Relaxed structures: F-43m HoAuSn(110) on I-42d CuGaS2(101)

3 cells of HoAuSn(110) on 3 of CuGaS2(101), with [001] along [11-1]; the film is strained by +3.0% and −3.0% in the plane and +0.5% along its normal. The learned potential PET-MAD placed the film on the substrate, for up to three pairs of terminations. DFT then relaxed up to 6 Å on each side of the interface, with the rest of the substrate held and the rest of the film rigid, and the same atoms of each slab alone.

The interface (30 Au, 30 Cu, 30 Ga, 30 Ho, 60 S and 30 Sn atoms), relaxed in r2SCAN+rVV10:
210
Lattice="-2.6528 5.8653 0 -13.2638 -5.8653 0 0 0 60.48" pbc="T T F"
S -12.258 1.563 7.261
S -6.952 1.563 7.261
S -1.647 1.563 7.261
Cu -13.337 -5.598 7.815
Cu -10.684 0.267 7.815
Cu -5.378 0.267 7.815
Cu -13.569 -3.011 8.467
Cu -8.263 -3.011 8.467
Cu -5.611 2.854 8.467
S -14.495 -0.915 8.767
S -9.19 -0.915 8.767
S -3.884 -0.915 8.767
Ga -13.179 0.956 9.218
Ga -7.873 0.956 9.218
Ga -2.568 0.956 9.218
S -11.903 -3.18 9.924
S -9.251 2.685 9.924
S -3.945 2.685 9.924
Ga -10.619 -1.379 10.513
Ga -5.313 -1.379 10.513
Ga -2.66 4.486 10.513
S -11.946 0.38 11.098
S -6.64 0.38 11.098
S -1.335 0.38 11.098
Cu -13.263 -3.727 11.675
Cu -10.61 2.138 11.675
Cu -5.305 2.138 11.675
S -14.588 -1.967 12.274
S -9.282 -1.967 12.274
S -6.629 3.899 12.274
Cu -13.264 -0.2 12.866
Cu -7.958 -0.2 12.866
Cu -2.653 -0.2 12.866
S -11.937 -4.301 13.455
S -9.285 1.565 13.455
S -3.979 1.565 13.455
Ga -10.611 -2.533 14.049
Ga -7.958 3.332 14.049
Ga -2.653 3.332 14.049
S -11.94 -0.767 14.64
S -6.634 -0.767 14.64
S -3.982 5.098 14.64
Ga -13.264 -4.866 15.232
Ga -10.611 0.999 15.232
Ga -5.306 0.999 15.232
S -9.285 -3.099 15.825
S -6.632 2.767 15.825
S -1.326 2.767 15.825
Cu -13.264 -1.333 16.415
Cu -7.958 -1.333 16.415
Cu -5.306 4.532 16.415
S -14.588 0.433 17.006
S -9.282 0.433 17.006
S -3.977 0.433 17.006
Cu -10.611 -3.666 17.598
Cu -7.958 2.199 17.598
Cu -2.653 2.199 17.598
S -11.937 -1.901 18.187
S -6.632 -1.901 18.187
S -3.979 3.964 18.187
Ga -10.611 -0.134 18.781
Ga -5.306 -0.134 18.781
Ga -2.653 5.732 18.781
S -11.94 1.633 19.372
S -6.634 1.633 19.372
S -1.329 1.633 19.372
Ga -13.264 -2.466 19.964
Ga -7.958 -2.466 19.964
Ga -5.306 3.399 19.964
S -14.59 -0.699 20.557
S -9.285 -0.699 20.557
S -3.979 -0.699 20.557
Cu -13.264 1.066 21.147
Cu -7.958 1.066 21.147
Cu -2.653 1.066 21.147
S -11.935 -3.033 21.738
S -9.282 2.832 21.738
S -3.977 2.832 21.738
Cu -10.611 -1.267 22.33
Cu -5.306 -1.267 22.33
Cu -2.653 4.599 22.33
S -11.937 0.499 22.919
S -6.632 0.499 22.919
S -1.326 0.499 22.919
Ga -13.264 -3.599 23.512
Ga -10.611 2.266 23.512
Ga -5.306 2.266 23.512
S -14.593 -1.833 24.104
S -9.287 -1.833 24.104
S -6.634 4.032 24.104
Ga -13.269 -0.055 24.688
Ga -7.945 -0.079 24.713
Ga -2.669 -0.057 24.666
S -11.951 -4.148 25.293
S -9.302 1.663 25.321
S -3.977 1.698 25.285
Cu -10.602 -2.399 25.913
Cu -7.961 3.416 25.854
Cu -2.652 3.459 25.871
S -3.945 5.281 26.386
S -6.607 -0.688 26.489
S -11.966 -0.619 26.458
Cu -13.447 -4.558 26.984
Cu -5.259 1.074 27.09
Cu -10.502 1.038 27.212
S -6.529 2.914 27.539
S -9.326 -3.104 27.709
S -1.44 3.04 27.745
Ga -2.627 -1.122 28.122
Ga -7.899 -1.421 28.24
Ga -13.417 -0.969 28.225
S -12.211 -5.146 28.8
S -8.994 0.466 28.908
S -3.941 0.553 28.856
Ga -10.843 -3.309 29.52
Ga -7.238 1.882 29.476
Ga -2.611 2.445 29.715
S -11.82 -1.089 29.812
S -6.548 -2.427 29.883
S -4.214 4.189 30.086
Ho -10.853 1.41 30.999
Ho -4.139 -1.72 31.515
Ho -15.573 -0.007 31.461
Sn -14.126 -2.883 31.722
Sn -5.623 1.127 31.768
Au -10.935 -3.739 31.926
Au -2.681 0.794 31.862
Au -6.995 -1.207 32.014
Sn -9.661 -1.363 32.24
Ho -12.195 -2.02 34.047
Au -6.267 2.676 34.002
Sn -6.501 -2.868 34.108
Au -15.103 -1.424 34.05
Sn -2.007 -0.852 34.058
Au -10.655 0.5 34.055
Ho -3.44 2.076 34.147
Ho -7.774 0.233 34.224
Sn -13.456 0.857 34.231
Ho -13.103 -5.793 36.45
Ho -8.681 -3.838 36.45
Au -11.539 -3.367 36.45
Sn -14.412 -2.877 36.449
Ho -4.26 -1.883 36.45
Au -7.117 -1.412 36.45
Sn -9.99 -0.922 36.449
Au -2.696 0.543 36.45
Sn -5.569 1.033 36.449
Ho -12.218 -1.883 38.808
Au -15.076 -1.412 38.808
Ho -7.797 0.072 38.808
Au -10.655 0.543 38.808
Sn -13.527 1.033 38.807
Ho -3.376 2.027 38.808
Au -6.233 2.498 38.808
Sn -9.106 2.988 38.807
Sn -4.685 4.943 38.807
Ho -13.103 -5.793 41.166
Ho -8.681 -3.838 41.166
Au -11.539 -3.367 41.166
Sn -14.412 -2.877 41.166
Ho -4.26 -1.883 41.166
Au -7.117 -1.412 41.166
Sn -9.99 -0.922 41.166
Au -2.696 0.543 41.166
Sn -5.569 1.033 41.166
Ho -12.218 -1.883 43.524
Au -15.076 -1.412 43.525
Ho -7.797 0.072 43.524
Au -10.655 0.543 43.525
Sn -13.527 1.033 43.524
Ho -3.376 2.027 43.524
Au -6.233 2.498 43.525
Sn -9.106 2.988 43.524
Sn -4.685 4.943 43.524
Ho -13.103 -5.793 45.883
Ho -8.681 -3.838 45.883
Au -11.539 -3.367 45.883
Sn -14.412 -2.877 45.882
Ho -4.26 -1.883 45.883
Au -7.117 -1.412 45.883
Sn -9.99 -0.922 45.882
Au -2.696 0.543 45.883
Sn -5.569 1.033 45.882
Ho -12.218 -1.883 48.241
Au -15.076 -1.412 48.241
Ho -7.797 0.072 48.241
Au -10.655 0.543 48.241
Sn -13.527 1.033 48.24
Ho -3.376 2.027 48.241
Au -6.233 2.498 48.241
Sn -9.106 2.988 48.24
Sn -4.685 4.943 48.24
Au -11.535 -3.387 50.612
Sn -14.405 -2.891 50.64
Au -7.114 -1.432 50.612
Sn -9.984 -0.936 50.64
Ho -15.755 0.056 50.64
Au -2.693 0.523 50.612
Sn -5.563 1.019 50.64
Ho -11.333 2.011 50.64
Ho -6.912 3.966 50.64
Ho -12.216 -1.877 52.952
Au -15.142 -1.255 53.01
Ho -7.795 0.078 52.952
Au -10.72 0.7 53.01
Ho -3.374 2.033 52.952
Au -6.299 2.656 53.01
Sn -10.885 -4.783 53.172
Sn -6.464 -2.828 53.172
Sn -2.043 -0.873 53.172

The strained slab of F-43m HoAuSn(110) alone (30 Au, 30 Ho and 30 Sn atoms), relaxed in r2SCAN+rVV10:
90
Lattice="-2.6528 5.8653 0 -13.2638 -5.8653 0 0 0 35.84" pbc="T T F"
Sn -14.464 -2.788 7.087
Sn -10.042 -0.834 7.087
Sn -5.622 1.121 7.087
Ho -13.131 -5.767 7.402
Ho -8.71 -3.812 7.401
Au -11.6 -3.263 7.377
Ho -4.288 -1.858 7.401
Au -7.178 -1.31 7.378
Au -2.758 0.646 7.377
Sn -13.53 0.983 9.65
Sn -4.687 4.893 9.65
Ho -12.231 -1.925 9.659
Au -15.088 -1.448 9.675
Ho -7.809 0.031 9.659
Au -10.667 0.507 9.674
Ho -3.388 1.986 9.659
Au -6.246 2.462 9.674
Sn -9.109 2.938 9.65
Au -11.547 -3.41 12.022
Sn -14.42 -2.919 12.021
Au -7.126 -1.454 12.022
Sn -9.998 -0.964 12.021
Ho -15.764 0.03 12.022
Au -2.705 0.501 12.022
Sn -5.577 0.991 12.021
Ho -11.342 1.985 12.022
Ho -6.921 3.94 12.022
Ho -12.226 -1.925 14.38
Au -15.084 -1.455 14.38
Ho -7.805 0.03 14.38
Au -10.663 0.501 14.38
Sn -13.536 0.991 14.38
Ho -3.384 1.985 14.38
Au -6.242 2.456 14.38
Sn -9.114 2.946 14.38
Sn -4.693 4.901 14.38
Au -11.547 -3.41 16.739
Sn -14.42 -2.919 16.738
Au -7.126 -1.454 16.739
Sn -9.998 -0.964 16.738
Ho -15.764 0.03 16.738
Au -2.705 0.501 16.739
Sn -5.577 0.991 16.738
Ho -11.342 1.985 16.738
Ho -6.921 3.94 16.738
Ho -12.226 -1.925 19.097
Au -15.084 -1.455 19.097
Ho -7.805 0.03 19.097
Au -10.663 0.501 19.097
Sn -13.536 0.991 19.096
Ho -3.384 1.985 19.097
Au -6.242 2.456 19.097
Sn -9.114 2.946 19.096
Sn -4.693 4.901 19.096
Au -11.547 -3.41 21.455
Sn -14.42 -2.919 21.455
Au -7.126 -1.454 21.455
Sn -9.998 -0.964 21.455
Ho -15.764 0.03 21.455
Au -2.705 0.501 21.455
Sn -5.577 0.991 21.455
Ho -11.342 1.985 21.455
Ho -6.921 3.94 21.455
Ho -12.226 -1.925 23.813
Au -15.084 -1.455 23.813
Ho -7.805 0.03 23.813
Au -10.663 0.501 23.813
Sn -13.536 0.991 23.813
Ho -3.384 1.985 23.813
Au -6.242 2.456 23.813
Sn -9.114 2.946 23.813
Sn -4.693 4.901 23.813
Au -11.544 -3.429 26.184
Sn -14.413 -2.933 26.213
Au -7.122 -1.474 26.184
Sn -9.992 -0.978 26.213
Ho -15.763 0.014 26.212
Au -2.701 0.481 26.184
Sn -5.571 0.977 26.213
Ho -11.341 1.969 26.212
Ho -6.92 3.924 26.212
Ho -12.224 -1.919 28.524
Ho -7.803 0.036 28.524
Ho -3.382 1.991 28.524
Au -15.15 -1.297 28.583
Au -10.729 0.658 28.583
Au -6.307 2.613 28.583
Sn -13.546 1.04 28.744
Sn -9.125 2.995 28.744
Sn -4.704 4.95 28.744

The interface (30 Au, 30 Cu, 30 Ga, 30 Ho, 60 S and 30 Sn atoms), relaxed in r2SCAN+rVV10:
210
Lattice="-2.6528 5.8653 0 -13.2638 -5.8653 0 0 0 60.48" pbc="T T F"
S -14.59 -0.834 7.241
S -9.284 -0.834 7.241
S -3.979 -0.834 7.241
S -11.998 -3.13 8.228
S -9.345 2.735 8.228
S -4.04 2.735 8.228
Ga -13.644 0.771 8.366
Ga -8.339 0.771 8.366
Ga -3.034 0.771 8.366
Ga -10.619 -1.472 8.92
Ga -5.313 -1.472 8.92
Ga -2.661 4.394 8.92
S -11.863 0.371 9.649
S -6.557 0.371 9.649
S -1.252 0.371 9.649
Cu -13.165 -3.69 10.109
Cu -10.512 2.175 10.109
Cu -5.207 2.175 10.109
S -14.603 -1.992 10.751
S -9.297 -1.992 10.751
S -6.644 3.873 10.751
Cu -13.297 -0.219 11.331
Cu -7.991 -0.219 11.331
Cu -2.686 -0.22 11.331
S -11.937 -4.296 11.943
S -9.284 1.569 11.943
S -3.979 1.569 11.943
Ga -10.611 -2.533 12.533
Ga -7.958 3.332 12.533
Ga -2.653 3.332 12.533
S -11.94 -0.767 13.124
S -6.634 -0.767 13.124
S -3.982 5.098 13.124
Ga -13.264 -4.866 13.716
Ga -10.611 0.999 13.716
Ga -5.306 0.999 13.716
S -9.285 -3.099 14.309
S -6.632 2.767 14.309
S -1.326 2.767 14.309
Cu -13.264 -1.333 14.899
Cu -7.958 -1.333 14.899
Cu -5.306 4.532 14.899
S -14.588 0.433 15.49
S -9.282 0.433 15.49
S -3.977 0.433 15.49
Cu -10.611 -3.666 16.081
Cu -7.958 2.199 16.081
Cu -2.653 2.199 16.081
S -11.937 -1.901 16.671
S -6.632 -1.901 16.671
S -3.979 3.964 16.671
Ga -10.611 -0.134 17.264
Ga -5.306 -0.134 17.264
Ga -2.653 5.732 17.264
S -11.94 1.633 17.856
S -6.634 1.633 17.856
S -1.329 1.633 17.856
Ga -13.264 -2.466 18.447
Ga -7.958 -2.466 18.447
Ga -5.306 3.399 18.447
S -14.59 -0.699 19.041
S -9.285 -0.699 19.041
S -3.979 -0.699 19.041
Cu -13.264 1.066 19.63
Cu -7.958 1.066 19.63
Cu -2.653 1.066 19.63
S -11.935 -3.033 20.222
S -9.282 2.832 20.222
S -3.977 2.832 20.222
Cu -10.611 -1.267 20.813
Cu -5.306 -1.267 20.813
Cu -2.653 4.599 20.813
S -11.937 0.499 21.403
S -6.632 0.499 21.403
S -1.326 0.499 21.403
Ga -13.264 -3.599 21.996
Ga -10.611 2.266 21.996
Ga -5.306 2.266 21.996
S -14.593 -1.833 22.588
S -9.287 -1.833 22.588
S -6.634 4.032 22.588
Ga -13.264 -0.067 23.179
Ga -7.958 -0.067 23.179
Ga -2.653 -0.067 23.179
S -11.937 -4.165 23.773
S -9.285 1.701 23.773
S -3.979 1.701 23.773
Cu -10.611 -2.4 24.362
Cu -7.958 3.466 24.362
Cu -2.653 3.466 24.362
S -3.967 5.24 24.916
S -11.963 -0.652 24.989
S -6.593 -0.614 24.963
Cu -13.292 -4.721 25.525
Cu -10.534 1.031 25.591
Cu -5.235 1.13 25.624
S -9.192 -2.997 25.99
S -6.603 2.893 26.132
S -1.337 2.913 26.119
Ga -7.872 -1.289 26.739
Ga -5.275 4.675 26.692
Ga -13.355 -1.149 26.759
S -12.04 -5.266 27.341
S -9.184 0.499 27.351
S -3.916 0.551 27.42
Ga -10.691 -3.399 27.619
Ga -2.604 2.378 27.943
Ga -7.711 2.175 28.019
S -6.526 -1.899 28.521
S -11.976 -1.744 28.507
S -3.978 4.153 28.487
Cu -10.919 0.232 28.699
Cu -13.279 -5.759 29.265
Cu -4.792 -0.318 29.426
S -9.682 -4.045 29.489
S -6.422 1.384 29.694
S -1.25 2.036 29.811
Cu -10.223 2.464 29.813
Cu -5.684 3.595 29.898
Cu -14.935 -1.834 30.875
Ho -11.91 -2.976 31.273
Ho -7.151 -0.773 31.333
Ho -2.923 0.953 31.649
Au -4.469 -1.42 31.799
Sn -13.057 -0.163 31.846
Au -13.216 -5.53 31.923
Sn -8.736 2.069 31.926
Au -8.964 -3.433 31.981
Sn -4.196 3.857 31.993
Sn -13.963 -4.079 34.132
Au -12.409 -1.723 34.097
Sn -5.152 -0.137 34.131
Au -7.994 0.31 34.054
Ho -10.909 0.757 34.118
Ho -6.439 2.782 34.096
Sn -9.579 -2.059 34.153
Ho -15.25 -1.203 34.178
Au -3.569 2.233 34.178
Au -13.313 -5.568 36.475
Au -8.892 -3.613 36.475
Ho -11.749 -3.143 36.475
Au -4.471 -1.658 36.475
Ho -7.328 -1.188 36.475
Sn -13.093 -0.193 36.474
Ho -2.907 0.768 36.475
Sn -8.672 1.762 36.474
Sn -4.251 3.717 36.474
Sn -13.977 -4.103 38.833
Sn -9.556 -2.148 38.833
Au -12.429 -1.658 38.833
Ho -15.286 -1.188 38.833
Sn -5.135 -0.193 38.833
Au -8.007 0.297 38.833
Ho -10.865 0.768 38.833
Au -3.586 2.252 38.833
Ho -6.444 2.723 38.833
Au -13.313 -5.568 41.191
Au -8.892 -3.613 41.191
Ho -11.749 -3.143 41.191
Au -4.471 -1.658 41.191
Ho -7.328 -1.188 41.191
Sn -13.093 -0.193 41.191
Ho -2.907 0.768 41.191
Sn -8.672 1.762 41.191
Sn -4.251 3.717 41.191
Sn -13.977 -4.103 43.549
Sn -9.556 -2.148 43.549
Au -12.429 -1.658 43.55
Ho -15.286 -1.188 43.55
Sn -5.135 -0.193 43.549
Au -8.007 0.297 43.55
Ho -10.865 0.768 43.55
Au -3.586 2.252 43.55
Ho -6.444 2.723 43.55
Au -13.313 -5.568 45.908
Au -8.892 -3.613 45.908
Ho -11.749 -3.143 45.908
Au -4.471 -1.658 45.908
Ho -7.328 -1.188 45.908
Sn -13.093 -0.193 45.907
Ho -2.907 0.768 45.908
Sn -8.672 1.762 45.907
Sn -4.251 3.717 45.907
Sn -13.977 -4.103 48.266
Sn -9.556 -2.148 48.266
Au -12.429 -1.658 48.266
Ho -15.286 -1.188 48.266
Sn -5.135 -0.193 48.266
Au -8.007 0.297 48.266
Ho -10.865 0.768 48.266
Au -3.586 2.252 48.266
Ho -6.444 2.723 48.266
Au -13.316 -5.549 50.637
Au -8.895 -3.594 50.637
Au -4.474 -1.638 50.637
Ho -11.75 -3.127 50.665
Ho -7.329 -1.172 50.665
Sn -13.1 -0.18 50.666
Ho -2.908 0.784 50.665
Sn -8.678 1.776 50.666
Sn -4.257 3.731 50.666
Au -12.363 -1.816 53.035
Ho -15.289 -1.194 52.977
Au -7.942 0.14 53.035
Ho -10.867 0.762 52.977
Au -3.521 2.095 53.035
Ho -6.446 2.717 52.977
Sn -13.966 -4.153 53.197
Sn -9.545 -2.197 53.197
Sn -5.124 -0.242 53.197
